Relaxed structures from a DFT study of these cases:
- bis(tert-butylimido)bis(dimethylamido)molybdenum adsorbed on a full inhibitor layer of pyridine (bound by pyridine → C5H4N* + ½ H2; 4.7 per nm²) on bare W(110)
- the reaction [C5H4N]* + Mo(NtBu)2(NMe2)2 → NMe2* + [C5H4N]Mo(NtBu)2(NMe2)* (Mo(NtBu)2(NMe2)2 = bis(tert-butylimido)bis(dimethylamido)molybdenum) at a full inhibitor layer of pyridine (bound by pyridine → C5H4N* + ½ H2; 4.7 per nm²) on bare W(110)
- the reaction Mo(NtBu)2(NMe2)2 → Mo(NtBu)(NMe2)2* + NtBu* (Mo(NtBu)2(NMe2)2 = bis(tert-butylimido)bis(dimethylamido)molybdenum) at a full inhibitor layer of pyridine (bound by pyridine → C5H4N* + ½ H2; 4.7 per nm²) on bare W(110)
- the reaction Mo(NtBu)2(NMe2)2 → Mo(NtBu)2(NMe2)* + NMe2* (Mo(NtBu)2(NMe2)2 = bis(tert-butylimido)bis(dimethylamido)molybdenum) at a full inhibitor layer of pyridine (bound by pyridine → C5H4N* + ½ H2; 4.7 per nm²) on bare W(110)
- bis(tert-butylimido)bis(dimethylamido)molybdenum adsorbed on a full inhibitor layer of pyridine (bound by pyridine → C5H4N* + ½ H2; 4.7 per nm²), less one molecule per cell, on bare W(110)
- the reaction [C5H4N]* + Mo(NtBu)2(NMe2)2 → NMe2* + [C5H4N]Mo(NtBu)2(NMe2)* (Mo(NtBu)2(NMe2)2 = bis(tert-butylimido)bis(dimethylamido)molybdenum) at a full inhibitor layer of pyridine (bound by pyridine → C5H4N* + ½ H2; 4.7 per nm²), less one molecule per cell, on bare W(110)
- the reaction Mo(NtBu)2(NMe2)2 → Mo(NtBu)2(NMe2)* + NMe2* (Mo(NtBu)2(NMe2)2 = bis(tert-butylimido)bis(dimethylamido)molybdenum) at a full inhibitor layer of pyridine (bound by pyridine → C5H4N* + ½ H2; 4.7 per nm²), less one molecule per cell, on bare W(110)
- the reaction Mo(NtBu)2(NMe2)2 → Mo(NtBu)(NMe2)2* + NtBu* (Mo(NtBu)2(NMe2)2 = bis(tert-butylimido)bis(dimethylamido)molybdenum) at a full inhibitor layer of pyridine (bound by pyridine → C5H4N* + ½ H2; 4.7 per nm²), less one molecule per cell, on bare W(110)

They can include metastable forms and reference structures, such as a clean host or a free molecule. Learned potentials proposed many of the starting structures, and made any amorphous part.

A slab (C47H58MoN11W84), relaxed in r2SCAN+rVV10 with the first 42 atoms held:
201
Lattice="12.9382 0 0 -5.9863 11.47 0 0 0 32.5" pbc="T T F"
W 3.862 0.273 6
W 11.586 0.819 6
W 6.373 1.365 6
W 1.159 1.912 6
W 8.883 2.458 6
W 3.669 3.004 6
W -1.545 3.55 6
W 6.179 4.096 6
W 0.965 4.643 6
W 8.69 5.189 6
W 3.476 5.735 6
W -1.738 6.281 6
W 5.986 6.827 6
W 0.772 7.374 6
W 8.497 7.92 6
W 3.283 8.466 6
W -1.931 9.012 6
W 5.793 9.558 6
W 0.579 10.104 6
W -4.635 10.651 6
W 3.09 11.197 6
W 0 0 8.235
W 7.724 0.546 8.235
W 2.51 1.092 8.235
W 10.235 1.639 8.235
W 5.021 2.185 8.235
W -0.193 2.731 8.235
W 7.531 3.277 8.235
W 2.317 3.823 8.235
W 10.042 4.37 8.235
W 4.828 4.916 8.235
W -0.386 5.462 8.235
W 7.338 6.008 8.235
W 2.124 6.554 8.235
W -3.09 7.101 8.235
W 4.635 7.647 8.235
W -0.579 8.193 8.235
W 7.145 8.739 8.235
W 1.931 9.285 8.235
W -3.283 9.832 8.235
W 4.441 10.378 8.235
W -0.772 10.924 8.235
W 3.272 8.478 10.449
W 5.801 9.546 10.439
W -4.63 10.624 10.446
W 3.857 0.272 10.479
W 11.577 0.814 10.485
W 6.367 1.362 10.488
W 1.162 1.898 10.47
W 8.871 2.453 10.474
W 3.687 3.037 10.471
W -1.543 3.542 10.483
W 6.204 4.103 10.482
W 0.976 4.626 10.451
W 8.708 5.188 10.463
W 3.476 5.751 10.495
W -1.739 6.279 10.474
W 5.996 6.826 10.49
W 0.769 7.382 10.471
W 8.5 7.925 10.471
W -1.912 9.006 10.469
W 0.572 10.112 10.478
W 3.097 11.188 10.46
W 2.501 1.091 12.581
W 2.286 3.784 12.634
W -0.371 5.45 12.612
W 6.921 11.458 12.638
W 7.818 0.528 12.688
W 10.259 1.672 12.694
W 5.046 2.18 12.657
W -0.192 2.787 12.682
W 7.541 3.269 12.656
W 9.974 4.387 12.666
W 4.84 4.893 12.745
W 7.27 6.007 12.707
W 2.141 6.568 12.673
W -3.124 7.121 12.656
W 4.647 7.703 12.651
W -0.587 8.216 12.659
W 7.129 8.748 12.695
W 1.884 9.261 12.685
W -3.258 9.861 12.719
W 4.457 10.379 12.666
W -0.828 10.898 12.685
C -1.355 6.554 14.193
N 5.535 0.842 14.336
C 6.788 1.58 14.281
N -2.586 5.795 14.327
C -0.243 1.148 14.426
C 3.486 4.519 14.417
N 11.529 1.937 14.456
N 2.353 5.335 14.46
C 6.035 6.045 14.551
N 4.988 6.972 14.598
C 2.409 10.225 14.565
C -3.938 9.419 14.712
N 3.763 10.52 14.684
N 7.66 9.116 14.757
C -0.949 7.323 15.342
H -0.036 7.913 15.261
H 3.926 0.203 15.482
C 7.275 2.094 15.531
H 8.236 2.596 15.513
H 4.633 3.085 15.499
H 10.354 3.297 15.504
C 3.743 3.692 15.535
H 0.65 5.903 15.519
H 1.452 0.505 15.586
C 4.882 0.703 15.551
C 0.543 1.096 15.615
C 11.218 2.652 15.591
H 8.869 5.096 15.589
C 1.532 5.286 15.564
C 9.742 5.731 15.564
H 7.075 4.598 15.738
C 4.299 7.204 15.744
H 3.453 7.878 15.653
H 0.575 10.065 15.661
C 1.638 10.26 15.742
C 6.351 5.399 15.766
H 5.938 8.835 15.845
C 6.992 9.054 15.913
C -3.275 9.574 15.942
H -2.208 9.743 15.931
C 4.312 10.834 15.869
H 5.366 11.073 15.864
C -1.599 7.232 16.537
C 5.407 1.142 16.723
C 6.637 1.863 16.717
C 2.959 3.708 16.657
C 1.821 4.531 16.664
C -2.733 6.384 16.66
C 0.133 1.699 16.775
C -1.022 2.514 16.754
C 4.654 6.617 16.935
C 5.719 5.706 16.952
C 2.206 10.559 16.969
C 3.569 10.855 17.033
C 7.608 9.267 17.133
C -3.961 9.518 17.144
H -1.243 7.79 17.393
H 3.217 3.1 17.514
H 1.155 4.566 17.518
H 4.862 0.961 17.642
H 7.081 2.198 17.648
H -1.349 3.06 17.631
H -3.26 6.281 17.6
H 0.71 1.588 17.687
H 4.078 6.821 17.829
H 5.986 5.193 17.869
H 1.594 10.592 17.863
H 1.431 6.974 18.037
H 7.021 9.225 18.04
H 4.053 11.118 17.965
H -3.433 9.663 18.083
H 0.596 8.479 18.454
C 1.307 7.731 18.813
H 5.092 2.915 18.998
H 2.268 8.224 18.974
H 4.801 8.602 19.027
H -0.446 5.652 19.1
H 6.793 7.037 19.244
H 2.766 2.25 19.299
H -1.309 7.107 19.62
C -0.531 6.392 19.898
C 5.055 3.306 20.025
H 5.798 4.096 20.119
C 0.809 7.107 20.119
C 4.955 8.913 20.061
H 5.608 9.791 20.063
C 2.708 2.8 20.25
H 1.717 3.251 20.323
N 3.736 3.817 20.33
C 6.922 7.361 20.278
H 7.624 8.199 20.29
H 3.99 9.2 20.484
N 1.77 6.142 20.59
H 5.336 2.485 20.702
H -0.841 5.884 20.814
H 7.354 6.54 20.853
N 4.711 6.633 20.907
C 5.577 7.782 20.886
H -0.089 8.942 20.861
H 2.81 2.06 21.057
Mo 3.336 5.562 21.148
C 0.645 8.199 21.184
H 1.6 8.699 21.357
H 0.308 7.766 22.128
C 5.784 8.252 22.332
H 6.432 9.132 22.357
H 4.825 8.508 22.784
H 6.246 7.463 22.926
N 3.105 5.34 23.087
H 1.02 5.492 23.149
H 5.176 5.159 23.389
C 1.862 5.385 23.828
C 4.25 5.184 23.962
H 1.723 4.466 24.414
H 4.179 4.25 24.536
H 1.855 6.227 24.537
H 4.314 6.012 24.683

A slab (C47H58MoN11W84), relaxed in r2SCAN+rVV10 with the first 42 atoms held:
201
Lattice="12.9382 0 0 -5.9863 11.47 0 0 0 32.5" pbc="T T F"
W 3.862 0.273 6
W 11.586 0.819 6
W 6.373 1.365 6
W 1.159 1.912 6
W 8.883 2.458 6
W 3.669 3.004 6
W -1.545 3.55 6
W 6.179 4.096 6
W 0.965 4.643 6
W 8.69 5.189 6
W 3.476 5.735 6
W -1.738 6.281 6
W 5.986 6.827 6
W 0.772 7.374 6
W 8.497 7.92 6
W 3.283 8.466 6
W -1.931 9.012 6
W 5.793 9.558 6
W 0.579 10.104 6
W -4.635 10.651 6
W 3.09 11.197 6
W 0 0 8.235
W 7.724 0.546 8.235
W 2.51 1.092 8.235
W 10.235 1.639 8.235
W 5.021 2.185 8.235
W -0.193 2.731 8.235
W 7.531 3.277 8.235
W 2.317 3.823 8.235
W 10.042 4.37 8.235
W 4.828 4.916 8.235
W -0.386 5.462 8.235
W 7.338 6.008 8.235
W 2.124 6.554 8.235
W -3.09 7.101 8.235
W 4.635 7.647 8.235
W -0.579 8.193 8.235
W 7.145 8.739 8.235
W 1.931 9.285 8.235
W -3.283 9.832 8.235
W 4.441 10.378 8.235
W -0.772 10.924 8.235
W 3.273 8.478 10.448
W 5.801 9.546 10.439
W -4.63 10.624 10.446
W 3.856 0.273 10.479
W 11.576 0.813 10.484
W 6.366 1.362 10.488
W 1.161 1.898 10.47
W 8.87 2.454 10.474
W 3.686 3.037 10.47
W -1.543 3.542 10.484
W 6.204 4.103 10.482
W 0.976 4.626 10.45
W 8.709 5.187 10.464
W 3.477 5.751 10.495
W -1.739 6.278 10.473
W 5.996 6.826 10.489
W 0.769 7.382 10.47
W 8.5 7.924 10.471
W -1.912 9.006 10.469
W 0.572 10.111 10.478
W 3.097 11.189 10.46
W 2.5 1.09 12.581
W 2.286 3.783 12.633
W -0.371 5.45 12.611
W 6.92 11.458 12.637
W 7.817 0.528 12.689
W 10.258 1.671 12.693
W 5.044 2.18 12.657
W -0.193 2.787 12.683
W 7.54 3.267 12.657
W 9.972 4.387 12.667
W 4.84 4.894 12.744
W 7.27 6.008 12.705
W 2.143 6.569 12.673
W -3.123 7.12 12.657
W 4.647 7.704 12.651
W -0.586 8.216 12.658
W 7.129 8.748 12.694
W 1.885 9.261 12.686
W -3.257 9.861 12.718
W 4.456 10.379 12.666
W -0.828 10.898 12.686
C -1.353 6.551 14.192
N 5.535 0.84 14.339
C 6.785 1.581 14.283
N -2.586 5.796 14.33
C -0.246 1.146 14.426
C 3.485 4.52 14.416
N 11.526 1.937 14.454
N 2.355 5.34 14.461
C 6.036 6.041 14.548
N 4.991 6.97 14.599
C 2.408 10.228 14.566
C -3.935 9.418 14.711
N 3.762 10.527 14.685
N 7.66 9.124 14.753
C -0.943 7.323 15.339
H -0.029 7.911 15.252
H 3.928 0.193 15.484
C 7.27 2.096 15.533
H 8.231 2.6 15.514
H 4.619 3.07 15.488
H 10.349 3.297 15.499
C 3.732 3.68 15.526
H 0.657 5.916 15.525
H 1.446 0.503 15.59
C 4.882 0.698 15.553
C 0.536 1.094 15.617
C 11.212 2.65 15.589
H 8.869 5.106 15.598
C 1.531 5.288 15.564
C 9.745 5.736 15.569
H 7.074 4.588 15.727
C 4.306 7.201 15.747
H 3.459 7.875 15.659
H 0.574 10.063 15.66
C 1.637 10.263 15.742
C 6.353 5.391 15.76
H 5.934 8.853 15.835
C 6.99 9.061 15.907
C -3.274 9.565 15.942
H -2.206 9.729 15.934
C 4.308 10.846 15.87
H 5.362 11.087 15.865
C -1.587 7.232 16.537
C 2.94 3.684 16.643
C 5.403 1.143 16.725
C 6.632 1.866 16.719
C 1.809 4.517 16.655
C -2.725 6.389 16.663
C 0.123 1.695 16.777
C -1.032 2.511 16.754
C 5.727 5.699 16.949
C 4.663 6.611 16.936
C 2.201 10.571 16.968
C 3.563 10.871 17.033
C 7.605 9.261 17.129
C -3.962 9.502 17.144
H -1.228 7.792 17.39
H 3.18 3.049 17.486
H 1.136 4.546 17.503
H 4.859 0.962 17.645
H -1.361 3.054 17.631
H -3.248 6.288 17.605
H 0.696 1.582 17.691
H 7.072 2.206 17.65
H 4.093 6.815 17.834
H 5.998 5.186 17.865
H 1.589 10.604 17.861
H 7.016 9.219 18.034
H 4.045 11.141 17.964
H 1.515 6.921 18.085
H -3.434 9.63 18.084
H 0.662 8.441 18.396
C 1.375 7.724 18.811
H 4.98 3.052 18.929
H 2.329 8.236 18.952
H 4.844 8.63 19.026
H -0.378 5.667 19.196
H 6.817 7.043 19.219
H 2.567 2.482 19.352
H -1.248 7.149 19.623
C 5.021 3.355 19.985
C -0.473 6.451 19.95
H 5.671 9.822 20.043
H 5.794 4.115 20.094
C 0.865 7.176 20.146
C 5.016 8.947 20.056
C 6.97 7.373 20.248
H 7.684 8.201 20.241
C 2.686 2.884 20.369
N 3.744 3.869 20.431
H 4.058 9.24 20.492
H 5.319 2.472 20.571
H 1.734 3.324 20.669
N 1.82 6.236 20.677
H 7.4 6.549 20.821
H -0.034 9.052 20.772
H -0.793 5.994 20.889
N 4.763 6.679 20.925
C 5.644 7.817 20.877
H 2.897 2.035 21.037
C 0.692 8.325 21.147
Mo 3.381 5.634 21.221
H 1.646 8.83 21.306
H 0.338 7.947 22.108
C 5.886 8.296 22.315
H 6.543 9.169 22.321
H 4.938 8.566 22.785
H 6.35 7.505 22.905
N 3.185 5.448 23.168
H 1.13 5.794 23.322
H 5.239 5.051 23.374
C 4.359 5.233 23.991
C 1.997 5.665 23.964
H 4.219 4.361 24.646
H 1.814 4.811 24.63
H 4.564 6.102 24.633
H 2.101 6.557 24.601

A slab (C42H54MoN10W84), relaxed in r2SCAN+rVV10 with the first 42 atoms held:
191
Lattice="12.9382 0 0 -5.9863 11.47 0 0 0 32.5" pbc="T T F"
W 3.862 0.273 6
W 11.586 0.819 6
W 6.373 1.365 6
W 1.159 1.912 6
W 8.883 2.458 6
W 3.669 3.004 6
W -1.545 3.55 6
W 6.179 4.096 6
W 0.965 4.643 6
W 8.69 5.189 6
W 3.476 5.735 6
W -1.738 6.281 6
W 5.986 6.827 6
W 0.772 7.374 6
W 8.497 7.92 6
W 3.283 8.466 6
W -1.931 9.012 6
W 5.793 9.558 6
W 0.579 10.104 6
W -4.635 10.651 6
W 3.09 11.197 6
W 0 0 8.235
W 7.724 0.546 8.235
W 2.51 1.092 8.235
W 10.235 1.639 8.235
W 5.021 2.185 8.235
W -0.193 2.731 8.235
W 7.531 3.277 8.235
W 2.317 3.823 8.235
W 10.042 4.37 8.235
W 4.828 4.916 8.235
W -0.386 5.462 8.235
W 7.338 6.008 8.235
W 2.124 6.554 8.235
W -3.09 7.101 8.235
W 4.635 7.647 8.235
W -0.579 8.193 8.235
W 7.145 8.739 8.235
W 1.931 9.285 8.235
W -3.283 9.832 8.235
W 4.441 10.378 8.235
W -0.772 10.924 8.235
W 3.664 3.031 10.441
W 0.976 4.632 10.447
W 3.12 11.179 10.445
W 3.864 0.287 10.491
W 11.589 0.807 10.487
W 6.39 1.362 10.5
W 1.158 1.902 10.478
W 8.875 2.445 10.479
W -1.546 3.548 10.484
W 6.187 4.058 10.452
W 8.681 5.181 10.486
W 3.471 5.742 10.463
W -1.746 6.282 10.466
W 5.993 6.826 10.479
W 0.764 7.388 10.464
W 8.505 7.938 10.466
W 3.297 8.466 10.482
W -1.908 9.011 10.467
W 5.813 9.543 10.452
W 0.586 10.11 10.483
W -4.622 10.63 10.457
W 2.501 1.122 12.631
W 2.265 3.856 12.647
W -0.391 5.468 12.631
W 7.294 6.002 12.607
W -3.099 7.123 12.648
W 7.863 0.522 12.693
W 10.262 1.659 12.669
W 4.888 2.263 12.673
W -0.184 2.809 12.676
W 9.975 4.393 12.669
W 4.857 4.947 12.65
W 2.119 6.6 12.655
W 4.628 7.661 12.658
W -0.583 8.202 12.662
W 7.103 8.702 12.714
W 1.886 9.267 12.693
W -3.247 9.865 12.714
W 4.454 10.37 12.678
W -0.827 10.91 12.676
W 6.933 11.466 12.652
W 7.519 3.288 12.756
N 5.507 0.897 14.233
C 6.778 1.557 14.181
N 2.562 5.248 14.338
N -2.669 5.797 14.344
C 3.841 5.922 14.267
C -1.365 6.426 14.275
C -0.259 1.178 14.427
N 11.515 1.977 14.435
C 2.371 10.29 14.56
C -3.961 9.482 14.702
N 3.724 10.569 14.694
C 4.398 1.633 14.761
N 7.645 9.146 14.758
C 7.094 2.687 15.021
H 3.572 1.01 15.106
H 10.34 3.372 15.442
C 4.264 6.621 15.449
H 5.257 7.056 15.429
H 0.066 7.572 15.434
H 8.075 2.737 15.481
C 11.227 2.757 15.535
C 4.699 2.869 15.461
H 0.939 4.668 15.508
C 1.856 5.247 15.528
H 8.591 5.328 15.483
C 9.546 5.844 15.524
C -0.922 7.122 15.454
H 1.421 0.553 15.618
C 0.539 1.184 15.612
H 0.504 10.209 15.605
C 5.98 3.321 15.665
C 1.569 10.386 15.712
H 3.856 3.401 15.891
H 5.924 8.863 15.852
C 6.981 9.087 15.92
C -3.294 9.697 15.923
H -2.236 9.932 15.893
C 4.252 10.911 15.882
H 5.312 11.129 15.893
H 6.136 4.2 16.283
C 2.289 5.912 16.634
C -2.918 6.456 16.642
C 3.518 6.629 16.593
C -1.659 7.117 16.606
C 0.183 1.896 16.727
C -0.967 2.72 16.675
C 2.111 10.722 16.94
C 3.478 10.992 17.022
C 7.602 9.326 17.132
C -3.973 9.627 17.127
H 3.81 0.523 17.407
H 5.566 0.749 17.38
H -1.265 3.332 17.516
H 1.693 5.871 17.537
H 9.415 6.458 17.54
H 3.881 7.137 17.48
H -1.277 7.603 17.498
H 0.784 1.849 17.629
H 9.231 2.156 17.832
H 8.945 3.905 17.828
H 1.49 10.806 17.824
C 4.739 0.31 17.941
H 7.028 9.281 18.049
H -1.111 10.695 17.978
H 3.935 11.286 17.96
H 7.603 2.776 18.119
H -3.451 9.81 18.06
C 8.663 2.96 18.303
H 5.399 2.834 18.729
H 3.637 2.704 18.772
H 1.956 8.59 19.022
C 4.559 2.416 19.285
C 4.678 0.89 19.356
H 4.12 9.492 19.544
H 2.545 0.537 19.587
H 11.012 2.399 19.644
H -2.163 4.16 19.621
C 8.939 3.013 19.808
H 0.515 9.223 19.845
H 8.438 5.114 20.027
C 1.576 9.007 19.967
C 3.476 0.309 20.113
N 5.874 0.513 20.061
C 10.435 3.222 20.07
H -2.414 10.694 20.2
H 4.552 2.842 20.29
H 7.069 4.007 20.26
N 2.3 10.209 20.324
N 8.547 1.764 20.413
C 8.135 4.151 20.446
C 3.721 9.962 20.456
H 4.259 10.894 20.629
H 1.683 8.23 20.738
Mo 7.449 0.454 20.83
H 3.422 0.73 21.118
H 10.631 3.26 21.143
H 3.933 9.281 21.294
H 8.297 4.174 21.526
H -0.635 10.99 22.686
N 7.161 0.578 22.772
H 8.853 1.737 23.193
C 5.992 0.013 23.416
C 8.008 1.286 23.709
H 5.405 0.794 23.92
H 7.445 2.08 24.223
H 0.292 10.743 24.177
H 8.395 0.609 24.483

A slab (C42H54MoN10W84), relaxed in r2SCAN+rVV10 with the first 42 atoms held:
191
Lattice="12.9382 0 0 -5.9863 11.47 0 0 0 32.5" pbc="T T F"
W 3.862 0.273 6
W 11.586 0.819 6
W 6.373 1.365 6
W 1.159 1.912 6
W 8.883 2.458 6
W 3.669 3.004 6
W -1.545 3.55 6
W 6.179 4.096 6
W 0.965 4.643 6
W 8.69 5.189 6
W 3.476 5.735 6
W -1.738 6.281 6
W 5.986 6.827 6
W 0.772 7.374 6
W 8.497 7.92 6
W 3.283 8.466 6
W -1.931 9.012 6
W 5.793 9.558 6
W 0.579 10.104 6
W -4.635 10.651 6
W 3.09 11.197 6
W 0 0 8.235
W 7.724 0.546 8.235
W 2.51 1.092 8.235
W 10.235 1.639 8.235
W 5.021 2.185 8.235
W -0.193 2.731 8.235
W 7.531 3.277 8.235
W 2.317 3.823 8.235
W 10.042 4.37 8.235
W 4.828 4.916 8.235
W -0.386 5.462 8.235
W 7.338 6.008 8.235
W 2.124 6.554 8.235
W -3.09 7.101 8.235
W 4.635 7.647 8.235
W -0.579 8.193 8.235
W 7.145 8.739 8.235
W 1.931 9.285 8.235
W -3.283 9.832 8.235
W 4.441 10.378 8.235
W -0.772 10.924 8.235
W 3.664 3.031 10.445
W 0.974 4.633 10.443
W 3.124 11.174 10.434
W 3.87 0.289 10.496
W 11.586 0.806 10.484
W 6.397 1.36 10.498
W 1.157 1.9 10.471
W 8.881 2.445 10.469
W -1.547 3.549 10.481
W 6.182 4.058 10.47
W 8.681 5.182 10.487
W 3.473 5.738 10.47
W -1.747 6.286 10.465
W 5.992 6.821 10.486
W 0.763 7.393 10.461
W 8.504 7.938 10.471
W 3.297 8.463 10.48
W -1.907 9.017 10.475
W 5.811 9.54 10.454
W 0.58 10.109 10.482
W -4.622 10.627 10.457
W 7.86 0.51 12.649
W 2.477 1.129 12.622
W 2.243 3.855 12.634
W -0.392 5.471 12.622
W 7.303 6.015 12.617
W 2.117 6.601 12.645
W 6.924 11.455 12.641
W 10.267 1.651 12.663
W 4.864 2.261 12.71
W -0.192 2.805 12.672
W 9.977 4.394 12.668
W 4.875 4.929 12.704
W -3.097 7.125 12.652
W 4.633 7.646 12.654
W -0.579 8.212 12.664
W 7.099 8.697 12.724
W 1.891 9.268 12.699
W -3.244 9.877 12.717
W 4.452 10.367 12.688
W -0.833 10.93 12.704
W 7.543 3.304 12.763
C 6.862 1.497 14.191
N 5.559 0.937 14.304
N 2.544 5.248 14.322
N -2.65 5.8 14.34
C 3.794 5.99 14.25
C -1.349 6.437 14.266
C -0.238 1.161 14.413
N 11.538 1.966 14.43
C 2.42 10.185 14.602
C -3.952 9.458 14.697
N 3.759 10.503 14.728
C 4.558 1.814 14.795
N 7.652 9.134 14.764
C 4.923 3.232 14.885
C 7.276 2.642 14.981
C 6.294 3.604 15.217
H 3.692 1.384 15.286
H 4.146 3.848 15.315
H 8.258 2.682 15.429
H 10.395 3.386 15.442
C -0.894 7.12 15.447
H 5.186 7.133 15.434
H 0.094 7.571 15.42
C 11.272 2.755 15.531
H 0.941 4.615 15.492
C 1.84 5.222 15.516
H 8.621 5.33 15.494
C 9.578 5.841 15.529
C 4.21 6.662 15.452
H 1.461 0.538 15.583
C 0.579 1.172 15.589
H 0.561 10.066 15.663
H 6.472 4.499 15.805
C 1.623 10.266 15.76
H 5.941 8.857 15.876
C 7.001 9.069 15.934
C -3.269 9.652 15.913
H -2.21 9.876 15.871
C 4.287 10.876 15.904
H 5.34 11.129 15.901
C 2.256 5.885 16.628
C -2.875 6.44 16.649
C 3.471 6.627 16.6
C -1.616 7.101 16.608
C 0.236 1.887 16.705
C -0.912 2.715 16.664
C 2.165 10.63 16.981
C 7.638 9.289 17.141
C -3.934 9.576 17.124
C 3.524 10.943 17.054
H 3.863 0.378 17.237
H 5.617 0.63 17.246
H -1.196 3.333 17.505
H 1.662 5.815 17.531
H 3.826 7.127 17.494
H -1.224 7.576 17.501
H 0.848 1.844 17.599
H 9.464 6.436 17.55
H 9.023 3.915 17.671
C 4.77 0.27 17.833
H 9.285 2.169 17.83
H 1.547 10.706 17.868
H 7.652 2.825 17.981
H -1.068 10.677 18.042
H 3.978 11.263 17.983
H 7.073 9.239 18.064
H -3.398 9.743 18.053
H 3.649 2.761 18.215
C 8.704 3.014 18.204
H 5.413 2.886 18.259
C 4.536 2.557 18.821
C 4.638 1.061 19.136
H 2.492 0.756 19.306
H 1.762 8.719 19.316
H -2.194 4.32 19.531
H 10.979 2.568 19.7
H 4.474 3.137 19.744
C 8.9 3.186 19.711
H 8.393 5.297 19.737
H 3.936 9.628 19.749
C 3.392 0.603 19.906
N 5.79 0.791 19.951
C 10.381 3.418 20.033
H 7.01 4.208 19.976
H 0.325 9.464 20.049
C 8.064 4.369 20.212
C 1.378 9.23 20.212
H -2.517 11.012 20.153
N 8.473 1.988 20.391
N 2.133 10.437 20.478
C 3.548 10.166 20.627
H 4.106 11.095 20.739
Mo 7.311 0.738 20.82
H 3.294 1.166 20.836
H 1.447 8.519 21.049
H 10.522 3.538 21.108
H 8.164 4.477 21.294
H 3.746 9.537 21.508
H -0.896 11.427 22.608
N 6.906 1.003 22.726
H 8.605 2.139 23.176
C 5.688 0.507 23.334
H 5.079 1.334 23.727
C 7.712 1.755 23.664
H 7.145 2.602 24.078
H -0.074 11.305 24.173
H 8.023 1.126 24.51
